Relaxed surfaces of Zr7B20Sc4Pb2 (P-6m2)

Miller indices refer to the conventional cell with roughly a = 3.2 Å, c = 43.7 Å. A slab's termination, or an adsorbate's site, needn't be the most stable one. Unless it was free, the lattice is the bulk crystal's, which may come from another functional.

A (0001) slab (20 B, 2 Pb, 4 Sc and 7 Zr atoms), relaxed in r2SCAN:
33
Lattice="3.1769 0 0 -1.5884 2.7512 0 0 0 55.5566" pbc="T T F"
Pb 0 1.834 7.437
Sc 0 0 10.157
B 1.588 0.917 11.819
B 0 1.834 11.822
Zr 0 0 13.622
B 1.588 0.917 15.389
B 0 1.834 15.39
Zr 0 0 17.15
B 1.588 0.917 18.938
B 0 1.834 18.938
Sc 0 0 20.696
B 1.588 0.917 22.449
B 0 1.834 22.449
Zr 0 0 24.236
B 1.588 0.917 26.006
B 0 1.834 26.006
Zr 0 0 27.778
B 1.588 0.917 29.551
B 0 1.834 29.551
Zr 0 0 31.321
B 1.588 0.917 33.107
B 0 1.834 33.107
Sc 0 0 34.861
B 1.588 0.917 36.619
B 0 1.834 36.618
Zr 0 0 38.406
B 1.588 0.917 40.167
B 0 1.834 40.166
Zr 0 0 41.934
B 1.588 0.917 43.738
B 0 1.834 43.735
Sc 0 0 45.4
Pb 0 1.834 48.119

A (10-14) slab (80 B, 8 Pb, 16 Sc and 28 Zr atoms), relaxed in r2SCAN with the first 65 atoms held:
132
Lattice="3.1769 0 0 0 45.2101 0 0 0 28.5358" pbc="T T F"
Sc 0 35.664 11.679
Sc 1.588 24.77 11.782
B 0 6.786 11.996
B 1.588 10.448 11.97
Pb 0 21.97 12.024
B 1.588 33.737 12.141
B 1.588 41.036 12.082
B 0 44.697 12.055
B 0 30.072 12.167
Sc 0 15.752 12.355
Sc 1.588 4.858 12.457
Zr 0 39.097 12.541
Zr 1.588 28.137 12.627
B 1.588 13.905 12.837
B 0 2.935 12.921
B 0 10.227 12.859
B 1.588 44.473 12.944
B 0 33.513 13.03
B 1.588 37.141 12.995
B 0 26.171 13.079
Zr 1.588 8.296 13.32
Zr 0 42.531 13.403
Zr 1.588 31.557 13.485
B 0 13.69 13.728
B 1.588 2.712 13.81
B 0 6.339 13.775
Pb 1.588 18.106 13.891
B 0 29.627 13.946
B 0 36.917 13.885
B 1.588 40.589 13.861
B 1.588 25.94 13.966
Zr 1.588 11.716 14.179
Zr 0 0.756 14.265
Sc 1.588 34.995 14.348
Sc 0 24.1 14.45
B 0 9.779 14.638
B 1.588 6.116 14.664
Pb 1.588 21.3 14.693
B 1.588 44.027 14.723
B 1.588 29.402 14.835
B 0 33.067 14.809
B 0 40.366 14.75
Sc 1.588 15.082 15.024
Sc 0 4.188 15.126
Zr 1.588 38.427 15.209
Zr 0 27.467 15.295
B 1.588 9.557 15.528
B 0 13.235 15.505
B 1.588 2.265 15.589
B 0 43.804 15.613
B 1.588 25.501 15.747
B 1.588 32.843 15.699
B 0 36.471 15.664
Zr 0 7.626 15.989
Zr 1.588 41.862 16.071
Zr 0 30.887 16.153
B 1.588 5.669 16.443
B 1.588 13.02 16.397
B 0 2.042 16.478
B 0 39.92 16.529
Pb 0 17.436 16.56
B 0 25.27 16.635
B 1.588 28.958 16.615
B 1.588 36.248 16.553
Zr 0 11.046 16.847
B 1.588 15.098 7.88
B 0 4.147 7.979
B 0 14.976 8.334
B 1.588 4.033 8.421
Zr 1.588 12.933 8.865
Zr 0 1.962 8.957
B 0 11.177 9.441
B 1.588 0.222 9.523
Sc 1.588 16.454 9.73
Sc 0 5.575 9.858
B 1.588 10.865 10.159
B 0 14.546 10.176
B 0 45.108 10.246
B 1.588 3.586 10.26
Zr 0 8.979 10.69
B 1.588 26.76 10.741
B 0 37.725 10.65
Zr 1.588 43.154 10.757
Zr 0 32.153 10.902
Pb 0 18.876 10.999
B 0 3.357 11.131
B 1.588 14.323 11.055
B 1.588 37.6 11.13
B 1.588 7.014 11.158
B 0 26.647 11.232
B 0 41.374 11.307
B 1.588 30.417 11.384
Zr 1.588 1.429 11.643
Zr 0 12.389 11.555
Zr 1.588 0.054 16.907
Sc 0 34.333 17.026
Sc 1.588 23.393 17.164
B 0 5.457 17.33
B 1.588 9.149 17.356
B 1.588 39.715 17.426
B 0 28.712 17.493
B 1.588 32.412 17.486
B 0 43.355 17.466
Sc 1.588 3.468 17.737
Sc 0 14.369 17.703
Pb 0 20.549 17.69
Zr 0 37.774 17.814
Zr 1.588 26.771 17.902
B 0 8.835 18.088
B 1.588 43.01 18.192
B 1.588 35.873 18.318
B 0 24.864 18.433
B 0 32.2 18.365
Zr 1.588 7.074 18.643
Zr 0 41.2 18.734
Zr 1.588 30.158 18.838
B 0 5.009 19.171
B 0 35.66 19.168
B 1.588 39.253 19.237
B 1.588 24.615 19.28
B 0 28.231 19.302
Pb 1.588 16.689 19.369
B 1.588 4.894 19.617
Sc 1.588 33.797 19.641
Sc 0 22.844 19.892
B 1.588 27.903 20.045
B 0 38.904 19.965
B 0 31.781 20.205
Zr 1.588 37.177 20.446
Pb 1.588 19.911 20.474
Zr 0 26.191 20.545
B 1.588 31.685 20.662

A (10-17) slab (100 B, 10 Pb, 20 Sc and 35 Zr atoms), relaxed in r2SCAN with the first 61 atoms held:
165
Lattice="3.1769 0 0 1.5884 47.893 0 0 0 27.6814" pbc="T T F"
Pb 1.588 16.788 11.564
B 1.588 21.484 11.623
Sc 3.177 46.631 11.65
Sc 3.177 19.589 11.793
B 1.588 44.658 11.785
B 1.588 8.339 11.86
Zr 3.177 6.318 11.974
B 3.177 29.107 11.966
B 1.588 4.331 12.103
Zr 1.588 27.102 12.088
B 3.177 25.123 12.22
B 1.588 36.682 12.288
Zr 3.177 34.694 12.417
B 1.588 32.689 12.538
B 3.177 44.289 12.624
Zr 1.588 42.285 12.746
Pb 3.177 12.666 12.759
B 3.177 3.964 12.943
B 3.177 40.296 12.874
Zr 1.588 1.983 13.075
B 1.588 24.752 13.059
Zr 3.177 22.767 13.189
B 1.588 47.871 13.196
B 1.588 20.754 13.306
Sc 3.177 9.496 13.37
B 3.177 32.321 13.378
B 1.588 7.594 13.536
Sc 1.588 30.348 13.513
B 3.177 28.37 13.646
B 1.588 39.927 13.714
Zr 3.177 37.936 13.841
B 1.588 35.945 13.968
B 3.177 47.503 14.036
Pb 3.177 15.682 14.083
B 3.177 20.377 14.142
Sc 1.588 45.525 14.169
Sc 1.588 18.483 14.312
B 3.177 43.552 14.304
B 3.177 7.233 14.379
Zr 1.588 5.212 14.493
B 1.588 28 14.485
B 3.177 3.225 14.622
Zr 3.177 25.996 14.607
B 1.588 24.016 14.739
B 3.177 35.576 14.807
Zr 1.588 33.587 14.936
B 3.177 31.583 15.057
B 1.588 43.183 15.143
Pb 1.588 11.56 15.278
Zr 3.177 41.178 15.265
B 1.588 39.19 15.393
B 1.588 2.858 15.462
Zr 3.177 0.877 15.594
B 3.177 23.646 15.578
Zr 1.588 21.661 15.708
B 3.177 46.765 15.715
B 3.177 19.647 15.825
Sc 1.588 8.39 15.889
B 1.588 31.214 15.897
Sc 3.177 29.241 16.032
B 3.177 6.488 16.055
Pb 3.177 15.23 7.284
B 1.588 34.662 7.837
Zr 1.588 44.432 7.786
Zr 1.588 4.223 8.022
B 3.177 6.024 8.041
B 3.177 42.65 7.988
Sc 3.177 11.456 8.052
Zr 3.177 25.029 8.128
B 1.588 26.813 8.162
B 3.177 2.316 8.333
B 3.177 34.491 8.27
B 1.588 23.141 8.445
Sc 1.588 32.365 8.454
B 1.588 9.916 8.702
Pb 3.177 18.099 8.709
B 1.588 42.182 8.651
Zr 3.177 40.159 8.805
B 3.177 30.638 8.867
B 1.588 1.868 8.99
B 3.177 22.701 9.108
B 1.588 38.318 9.068
Sc 1.588 47.753 9.131
Sc 1.588 20.802 9.215
Zr 1.588 7.413 9.32
B 3.177 45.737 9.3
B 3.177 9.475 9.377
Zr 3.177 28.185 9.449
B 1.588 30.201 9.482
B 3.177 5.41 9.642
B 3.177 37.878 9.747
Pb 1.588 13.821 9.807
B 1.588 26.197 9.758
Zr 1.588 35.889 9.879
B 3.177 33.776 10.022
B 1.588 45.376 10.094
B 1.588 41.395 10.342
Zr 3.177 43.394 10.282
B 1.588 5.057 10.442
Zr 3.177 3.083 10.609
B 3.177 25.849 10.562
B 1.588 1.065 10.673
Zr 1.588 23.886 10.729
B 3.177 21.869 10.786
B 1.588 33.429 10.844
Sc 1.588 10.652 10.912
B 3.177 8.701 11.008
B 1.588 29.433 11.13
Sc 3.177 31.458 11.068
B 3.177 41.025 11.177
Zr 1.588 39.062 11.376
B 3.177 0.699 11.512
B 3.177 37.078 11.459
B 1.588 27.279 16.17
B 3.177 38.795 16.222
Zr 1.588 36.81 16.306
B 3.177 34.847 16.505
Sc 3.177 44.414 16.614
B 1.588 46.439 16.552
B 1.588 19.271 16.668
Sc 3.177 17.304 16.765
B 1.588 42.443 16.837
B 1.588 6.112 16.89
Zr 3.177 4.094 16.954
Pb 1.588 14.419 16.961
B 3.177 26.912 17.008
B 1.588 2.129 17.12
Zr 1.588 24.894 17.074
B 3.177 22.921 17.24
B 1.588 34.477 17.339
Zr 3.177 32.477 17.399
B 1.588 30.495 17.588
B 3.177 42.096 17.659
Zr 1.588 39.983 17.802
B 3.177 1.783 17.923
B 3.177 37.994 17.935
B 1.588 22.563 18.037
Pb 3.177 10.342 18.125
B 1.588 45.671 18.199
Zr 3.177 47.687 18.233
B 1.588 18.5 18.299
Sc 3.177 7.163 18.427
Zr 3.177 20.555 18.354
B 3.177 30.134 18.381
B 1.588 5.286 18.575
Sc 1.588 28.117 18.551
B 1.588 37.554 18.613
B 3.177 26.109 18.692
B 3.177 45.234 18.814
Zr 3.177 35.712 18.877
B 3.177 18.051 18.961
B 1.588 33.69 19.03
B 3.177 4.848 19.237
Sc 1.588 43.508 19.227
B 1.588 25.662 19.349
B 3.177 41.381 19.411
B 3.177 1.166 19.52
Zr 1.588 2.951 19.552
Sc 1.588 16.498 19.612
B 1.588 21.952 19.639
Pb 3.177 13.448 19.671
Zr 3.177 23.751 19.659
B 3.177 33.221 19.693
B 1.588 41.211 19.845
Zr 1.588 31.44 19.896

A (10-17) slab (100 B, 10 Pb, 20 Sc and 35 Zr atoms), relaxed in r2SCAN with the first 61 atoms held:
165
Lattice="3.1769 0 0 1.5884 47.893 0 0 0 27.4814" pbc="T T F"
Sc 3.177 35.879 11.444
B 3.177 13.126 11.468
B 1.588 33.901 11.577
B 3.177 45.459 11.645
Zr 1.588 43.468 11.772
B 3.177 41.476 11.899
B 3.177 5.142 11.967
Pb 1.588 21.213 12.015
Sc 1.588 3.163 12.1
B 1.588 25.909 12.074
B 3.177 1.19 12.235
Sc 3.177 24.015 12.243
B 1.588 12.765 12.311
Zr 3.177 10.743 12.424
B 3.177 33.532 12.417
Zr 1.588 31.528 12.538
B 1.588 8.757 12.553
B 3.177 29.548 12.67
B 1.588 41.108 12.739
Zr 3.177 39.119 12.867
B 1.588 37.115 12.988
B 1.588 0.821 13.075
Pb 3.177 17.091 13.209
Zr 1.588 46.71 13.196
B 3.177 44.721 13.324
B 3.177 8.39 13.394
Zr 1.588 6.408 13.525
B 1.588 29.178 13.509
B 3.177 4.404 13.646
Zr 3.177 27.193 13.639
Sc 3.177 13.921 13.82
B 1.588 25.179 13.756
B 3.177 36.746 13.828
B 1.588 12.02 13.987
Sc 1.588 34.773 13.963
B 3.177 32.795 14.096
B 1.588 44.353 14.164
Zr 3.177 42.361 14.291
B 1.588 40.37 14.418
B 1.588 4.035 14.486
Pb 3.177 20.107 14.534
Sc 3.177 2.057 14.619
B 3.177 24.803 14.593
B 1.588 0.084 14.754
B 3.177 11.658 14.83
Sc 1.588 22.908 14.762
Zr 1.588 9.637 14.943
B 1.588 32.426 14.936
B 3.177 7.65 15.072
Zr 3.177 30.421 15.057
B 1.588 28.442 15.189
B 3.177 40.001 15.258
Zr 1.588 38.013 15.386
B 3.177 36.008 15.507
B 1.588 47.608 15.594
Pb 1.588 15.985 15.728
Zr 3.177 45.604 15.715
B 1.588 43.615 15.843
B 1.588 7.283 15.913
Zr 3.177 5.302 16.044
B 3.177 28.071 16.028
Zr 1.588 33.686 7.58
Pb 3.177 19.613 7.729
B 1.588 10.752 7.8
B 3.177 31.901 7.779
Zr 3.177 41.37 7.819
B 1.588 43.165 7.841
Zr 3.177 1.05 8.127
B 1.588 39.461 8.127
B 1.588 2.797 8.177
B 3.177 10.564 8.246
B 1.588 31.433 8.444
B 3.177 47.077 8.44
Zr 1.588 8.459 8.483
Sc 3.177 15.924 8.534
Zr 3.177 29.409 8.592
B 3.177 6.7 8.799
B 3.177 39.011 8.785
B 1.588 27.58 8.882
Sc 1.588 37.003 8.925
B 3.177 34.985 9.094
Zr 3.177 44.56 9.124
B 1.588 46.614 9.08
B 1.588 14.356 9.168
Pb 3.177 22.501 9.161
B 1.588 42.551 9.439
Sc 3.177 4.241 9.465
B 1.588 6.253 9.471
B 3.177 27.129 9.564
Sc 1.588 25.227 9.666
B 1.588 2.264 9.784
Zr 1.588 11.928 9.874
B 3.177 13.938 9.854
B 1.588 34.624 9.888
B 3.177 9.855 10.004
B 1.588 30.65 10.137
Zr 3.177 32.643 10.073
B 3.177 42.2 10.242
Pb 1.588 18.26 10.277
Zr 1.588 40.221 10.404
B 3.177 38.207 10.467
B 3.177 1.899 10.585
Zr 3.177 47.806 10.734
B 1.588 9.489 10.838
B 1.588 45.812 10.781
B 3.177 30.276 10.967
B 1.588 5.483 11.123
Zr 3.177 7.51 11.056
B 3.177 26.302 11.236
Zr 1.588 28.317 11.177
B 1.588 37.839 11.305
Sc 1.588 15.101 11.383
Zr 1.588 26.071 16.094
B 1.588 3.32 16.177
B 3.177 24.084 16.284
B 1.588 35.684 16.346
Sc 1.588 12.82 16.425
Sc 3.177 33.663 16.409
B 3.177 10.909 16.522
B 1.588 31.688 16.632
B 3.177 43.259 16.71
Zr 1.588 41.257 16.757
B 3.177 39.282 16.914
B 3.177 2.947 16.992
Sc 1.588 0.952 17.076
B 1.588 23.69 17.101
Sc 3.177 21.723 17.23
B 1.588 46.874 17.236
B 1.588 10.52 17.349
Zr 3.177 8.493 17.413
Pb 1.588 18.836 17.414
B 3.177 31.346 17.459
B 1.588 6.531 17.617
Zr 1.588 29.234 17.598
B 3.177 27.25 17.726
B 1.588 38.925 17.718
B 1.588 34.922 17.994
Zr 3.177 36.94 18.019
B 3.177 46.536 18.039
Zr 1.588 44.477 18.347
B 3.177 6.163 18.424
B 1.588 26.796 18.396
B 3.177 42.448 18.419
Zr 1.588 4.147 18.533
Pb 3.177 14.775 18.632
B 3.177 34.484 18.611
B 3.177 2.17 18.709
B 1.588 22.942 18.745
Zr 3.177 24.965 18.66
Sc 3.177 11.575 18.906
B 1.588 9.702 19.024
Sc 1.588 32.761 19.025
B 1.588 41.984 19.054
B 3.177 30.635 19.209
B 1.588 1.758 19.296
B 1.588 38.313 19.318
Zr 3.177 40.098 19.346
B 3.177 22.52 19.417
B 1.588 30.464 19.643
B 3.177 45.925 19.605
B 3.177 9.249 19.704
Sc 1.588 47.719 19.699
Zr 1.588 7.464 19.91
Pb 3.177 17.917 20.138
Sc 1.588 20.945 20.067

A (10-18) slab (100 B, 10 Pb, 20 Sc and 35 Zr atoms), relaxed in r2SCAN with the first 56 atoms held:
165
Lattice="3.1769 0 0 0 49.064 0 0 0 26.9483" pbc="T T F"
B 1.588 25.342 11.289
Sc 0 23.441 11.361
Zr 1.588 5.793 11.738
B 0 7.778 11.708
B 0 3.784 11.756
B 0 40.898 11.914
Zr 1.588 42.893 11.889
B 0 44.888 11.865
Pb 0 16.478 11.97
Zr 1.588 30.929 12.041
B 0 32.937 12.023
B 0 28.946 12.072
Sc 0 13.281 12.418
B 1.588 11.373 12.486
Sc 0 1.391 12.607
B 1.588 3.373 12.576
B 1.588 48.477 12.64
B 1.588 40.486 12.734
B 1.588 36.486 12.778
Zr 0 38.494 12.76
B 1.588 24.527 12.932
Zr 0 26.544 12.918
B 1.588 28.533 12.89
B 0 6.954 13.346
Zr 1.588 8.944 13.32
B 0 10.969 13.31
Pb 0 19.421 13.448
B 0 44.065 13.504
Zr 1.588 46.058 13.478
B 0 48.066 13.46
Sc 1.588 34.097 13.631
B 0 36.075 13.598
B 0 24.108 13.748
B 0 32.115 13.662
Sc 1.588 22.207 13.82
B 1.588 2.55 14.215
Zr 0 4.558 14.197
B 1.588 6.544 14.167
Zr 0 41.659 14.348
B 1.588 43.654 14.324
Pb 1.588 15.244 14.429
B 1.588 39.664 14.373
B 1.588 27.712 14.531
Zr 0 29.695 14.5
B 1.588 31.703 14.482
B 0 10.139 14.945
Sc 1.588 12.046 14.877
B 0 2.139 15.034
Sc 1.588 0.156 15.065
B 0 47.243 15.099
B 0 35.252 15.237
Zr 1.588 37.26 15.219
B 0 39.252 15.193
B 0 27.299 15.349
B 0 23.292 15.391
Zr 1.588 25.309 15.377
Sc 0 15.416 7.184
Sc 0 3.873 7.65
B 1.588 5.662 7.835
B 1.588 13.841 7.777
Zr 0 41.009 7.832
B 1.588 1.932 7.961
Zr 0 29.1 7.983
B 1.588 39.091 8.049
B 1.588 42.801 7.95
B 1.588 30.874 8.107
Pb 0 22.186 8.174
B 1.588 27.19 8.208
Zr 1.588 11.383 8.409
B 0 13.4 8.434
B 0 1.481 8.52
B 0 9.575 8.583
Zr 1.588 48.525 8.569
Sc 1.588 36.553 8.69
B 0 38.608 8.688
B 0 46.693 8.738
Pb 1.588 17.674 8.808
Sc 1.588 24.838 8.841
B 0 26.719 8.847
B 0 34.721 8.985
Zr 0 7.04 9.167
B 1.588 9.06 9.212
Zr 0 44.123 9.301
B 1.588 4.97 9.369
B 1.588 46.184 9.365
Zr 0 32.196 9.463
B 1.588 42.101 9.511
B 1.588 34.236 9.564
B 1.588 30.179 9.672
B 0 12.588 10.041
Sc 1.588 14.547 10.017
B 0 0.61 10.187
Sc 1.588 2.617 10.211
B 0 4.595 10.154
B 0 37.718 10.326
B 0 41.709 10.297
Zr 1.588 39.728 10.358
B 0 25.785 10.479
Zr 1.588 27.813 10.521
B 0 29.78 10.452
Pb 1.588 20.552 10.575
B 1.588 12.166 10.841
B 1.588 8.179 10.861
Zr 0 10.168 10.922
B 1.588 0.201 10.989
B 1.588 45.288 11.019
B 1.588 37.308 11.143
Zr 0 47.283 11.076
B 1.588 33.327 11.197
Sc 0 35.34 11.24
Zr 0 7.69 15.71
B 1.588 5.716 15.829
B 1.588 9.723 15.775
Zr 0 44.823 15.878
B 1.588 46.838 15.935
Sc 0 32.856 16.023
B 1.588 42.838 15.991
B 1.588 30.886 16.118
B 1.588 34.869 16.067
Pb 1.588 18.032 16.193
Sc 0 20.915 16.224
B 1.588 22.874 16.213
B 0 1.329 16.647
Zr 1.588 3.311 16.604
B 0 5.301 16.638
B 0 38.437 16.814
Zr 1.588 40.416 16.761
B 0 42.418 16.8
Zr 1.588 28.466 16.907
B 0 30.477 16.935
B 0 26.489 16.971
Pb 0 13.871 17.27
B 1.588 0.921 17.424
B 1.588 8.772 17.386
Sc 0 10.674 17.439
B 1.588 38.036 17.597
B 1.588 45.91 17.551
B 1.588 33.966 17.699
Sc 0 47.967 17.654
B 1.588 22.028 17.804
B 1.588 26.092 17.751
Zr 0 36.016 17.801
B 0 8.271 18.033
Zr 0 24.074 17.966
Zr 1.588 6.452 18.24
B 0 45.399 18.192
B 0 4.434 18.316
B 0 33.479 18.278
B 0 21.551 18.448
Zr 1.588 43.584 18.406
B 0 41.547 18.478
B 0 29.592 18.575
Sc 1.588 31.645 18.572
B 1.588 3.955 18.934
Pb 0 16.979 18.873
B 1.588 0.286 18.996
Sc 1.588 19.977 19.031
Zr 0 2.041 19.138
B 1.588 41.062 19.093
B 1.588 29.112 19.215
B 1.588 37.346 19.164
B 1.588 25.403 19.318
Zr 0 39.131 19.28
Zr 0 27.197 19.434
Pb 1.588 12.373 19.833

A (10-15) slab (80 B, 8 Pb, 16 Sc and 28 Zr atoms), relaxed in r2SCAN with the first 75 atoms held:
132
Lattice="3.1769 0 0 1.5884 45.9573 0 0 0 29.2954" pbc="T T F"
B 3.177 45.727 11.686
Zr 3.177 40.108 11.846
Zr 1.588 12.678 11.891
Pb 1.588 19.074 11.975
B 3.177 34.505 12.01
B 1.588 7.06 12.051
B 3.177 10.718 12.237
B 1.588 38.129 12.186
Sc 3.177 5.108 12.4
Zr 1.588 32.526 12.351
B 1.588 26.89 12.505
B 1.588 45.452 12.561
B 3.177 30.573 12.699
B 1.588 3.162 12.75
Sc 1.588 15.99 12.93
Sc 3.177 25.026 12.881
Zr 3.177 43.487 12.906
Pb 1.588 22.217 12.961
B 1.588 10.445 13.113
B 3.177 37.854 13.061
B 3.177 14.118 13.304
B 1.588 41.521 13.25
Sc 1.588 35.908 13.411
Zr 3.177 8.49 13.461
B 3.177 2.887 13.625
B 1.588 30.297 13.573
B 1.588 6.511 13.801
B 3.177 33.957 13.76
Zr 3.177 28.338 13.92
Zr 1.588 0.908 13.965
B 3.177 41.247 14.125
B 1.588 13.851 14.181
B 1.588 26.349 14.257
B 1.588 44.903 14.311
Zr 3.177 11.855 14.516
Zr 1.588 39.284 14.471
Pb 3.177 18.251 14.6
B 1.588 33.682 14.635
B 3.177 6.237 14.676
B 3.177 37.305 14.811
B 1.588 9.894 14.862
Sc 1.588 4.285 15.025
Zr 3.177 31.703 14.976
B 3.177 26.067 15.13
B 3.177 44.629 15.186
B 1.588 29.75 15.324
B 3.177 2.338 15.375
Sc 1.588 24.203 15.506
Zr 1.588 42.663 15.531
Sc 3.177 15.167 15.555
Pb 3.177 21.393 15.586
B 3.177 9.621 15.738
B 1.588 37.031 15.686
B 1.588 13.294 15.929
B 3.177 40.698 15.875
Sc 3.177 35.085 16.037
Zr 1.588 7.667 16.086
B 3.177 29.473 16.199
B 1.588 2.064 16.25
B 3.177 5.687 16.426
B 1.588 33.133 16.386
Zr 1.588 27.514 16.545
Zr 3.177 0.085 16.591
B 3.177 13.028 16.806
B 1.588 40.423 16.75
B 3.177 25.526 16.882
B 3.177 44.08 16.936
Zr 1.588 11.031 17.141
Zr 3.177 38.461 17.096
Pb 1.588 17.427 17.225
B 1.588 5.413 17.301
B 3.177 32.858 17.26
B 1.588 36.482 17.436
B 3.177 9.071 17.487
Zr 1.588 30.879 17.601
B 1.588 4.667 7.886
B 3.177 4.526 8.323
B 3.177 15.611 8.425
Zr 1.588 2.431 8.736
B 1.588 15.462 8.869
B 3.177 0.663 9.2
Zr 3.177 13.384 9.262
B 1.588 11.586 9.727
Sc 1.588 5.979 9.847
B 1.588 0.297 9.904
B 3.177 38.747 9.908
B 3.177 3.97 10.132
Zr 1.588 44.284 10.289
B 3.177 11.233 10.433
Sc 3.177 16.842 10.358
B 1.588 38.625 10.364
B 1.588 14.919 10.678
B 3.177 42.475 10.73
Sc 3.177 36.539 10.756
Zr 1.588 9.326 10.872
B 1.588 3.691 10.989
B 3.177 7.337 11.228
B 1.588 34.831 11.335
Zr 3.177 1.737 11.387
B 3.177 14.639 11.544
B 1.588 42.101 11.453
B 3.177 27.072 11.986
Sc 3.177 3.422 17.591
B 1.588 25.216 17.741
B 1.588 43.696 17.688
B 3.177 28.954 17.981
Zr 3.177 41.855 18.144
B 1.588 8.745 18.234
Sc 1.588 14.304 18.189
Sc 3.177 23.346 18.188
B 3.177 36.222 18.28
Pb 1.588 20.482 18.546
B 1.588 39.865 18.572
Zr 3.177 6.963 18.701
Sc 1.588 34.255 18.677
B 1.588 28.667 18.844
B 3.177 32.277 19.022
B 1.588 4.869 19.114
Zr 3.177 26.683 19.118
B 3.177 39.472 19.284
B 1.588 24.751 19.531
B 3.177 4.729 19.554
Zr 1.588 37.692 19.648
B 1.588 31.889 19.761
Pb 3.177 16.513 20.001
Zr 3.177 30.098 20.24
B 3.177 24.455 20.361
B 1.588 28.109 20.631
Sc 1.588 22.66 20.884
Pb 3.177 19.678 21.276
B 3.177 27.719 21.325
Zr 1.588 25.965 21.718

A (10-14) slab (80 B, 8 Pb, 16 Sc and 28 Zr atoms), relaxed in r2SCAN with the first 82 atoms held:
132
Lattice="3.1769 0 0 0 45.2101 0 0 0 30.1149" pbc="T T F"
B 1.588 7.456 11.912
B 0 11.118 11.886
B 1.588 0.156 11.971
B 0 41.705 11.998
B 1.588 30.742 12.083
B 0 34.406 12.057
Sc 1.588 16.422 12.272
Sc 0 5.527 12.374
Zr 0 28.806 12.543
Zr 1.588 39.766 12.457
B 1.588 3.605 12.837
B 1.588 10.897 12.776
B 0 14.575 12.753
B 1.588 34.183 12.947
B 0 37.81 12.912
B 0 45.143 12.861
B 1.588 26.841 12.995
Zr 0 8.965 13.237
Zr 1.588 43.201 13.319
Zr 0 32.227 13.401
B 1.588 14.359 13.645
B 0 3.382 13.726
B 1.588 7.009 13.691
Pb 0 18.775 13.808
B 1.588 37.587 13.801
B 0 41.259 13.777
B 0 26.609 13.883
B 1.588 30.297 13.863
Zr 0 12.386 14.095
Zr 1.588 1.426 14.181
Sc 0 35.664 14.264
Sc 1.588 24.77 14.367
B 0 6.786 14.581
B 1.588 10.448 14.554
Pb 0 21.97 14.609
B 0 44.697 14.64
B 1.588 33.737 14.726
B 1.588 41.036 14.667
B 0 30.072 14.752
Sc 0 15.752 14.94
Sc 1.588 4.858 15.042
Zr 0 39.097 15.126
Zr 1.588 28.137 15.212
B 0 10.227 15.444
B 1.588 13.905 15.422
B 0 2.935 15.505
B 1.588 44.473 15.529
B 0 33.513 15.615
B 1.588 37.141 15.58
B 0 26.171 15.664
Zr 1.588 8.296 15.905
Zr 0 42.531 15.988
Zr 1.588 31.557 16.07
B 0 13.69 16.313
B 1.588 2.712 16.395
B 0 6.339 16.36
B 1.588 40.589 16.446
Pb 1.588 18.106 16.476
B 0 29.627 16.531
B 0 36.917 16.47
B 1.588 25.94 16.551
Zr 0 0.756 16.85
Zr 1.588 11.716 16.764
Sc 1.588 34.995 16.933
Sc 0 24.1 17.035
B 1.588 6.116 17.249
B 0 9.779 17.223
Pb 1.588 21.3 17.278
B 0 40.366 17.335
B 1.588 44.027 17.308
B 1.588 29.402 17.42
B 0 33.067 17.394
Sc 1.588 15.082 17.608
Sc 0 4.188 17.711
Zr 1.588 38.427 17.794
Zr 0 27.467 17.88
B 1.588 9.557 18.113
B 0 13.235 18.09
B 0 36.471 18.249
B 0 43.804 18.198
B 1.588 25.501 18.332
B 1.588 32.843 18.284
B 1.588 4.807 7.891
B 0 4.691 8.334
Zr 1.588 2.624 8.872
B 0 0.891 9.441
B 1.588 11.637 9.532
Sc 1.588 6.224 9.773
B 0 11.492 10.017
B 1.588 0.567 10.168
B 0 4.247 10.173
B 1.588 15.148 10.407
Zr 1.588 9.557 10.61
B 1.588 38.32 10.595
Zr 0 43.823 10.671
Zr 1.588 32.816 10.816
B 0 15.041 10.909
B 1.588 4.022 11.047
B 0 7.653 11.076
B 0 38.219 11.062
B 1.588 42.046 11.224
B 0 31.087 11.307
Zr 1.588 13.04 11.408
Zr 0 2.097 11.559
Sc 1.588 36.227 11.622
Zr 0 7.675 18.549
Zr 1.588 41.902 18.654
Zr 0 30.815 18.77
B 1.588 13.015 18.949
B 1.588 5.687 19.1
B 1.588 36.294 19.102
B 0 25.252 19.213
B 0 39.929 19.17
Zr 0 11.069 19.333
B 1.588 28.889 19.258
Pb 0 17.374 19.494
B 0 5.574 19.575
Sc 0 34.435 19.568
Sc 1.588 23.346 19.678
B 1.588 39.578 19.912
B 0 28.547 20.009
B 1.588 32.431 20.129
Sc 0 14.286 20.328
Pb 0 20.558 20.384
Zr 0 37.838 20.386
Zr 1.588 26.784 20.553
B 0 32.334 20.591
B 0 24.801 20.968
B 1.588 24.501 21.704
Pb 1.588 16.502 22.237
Sc 0 23.061 22.617
Pb 1.588 20.032 23.165
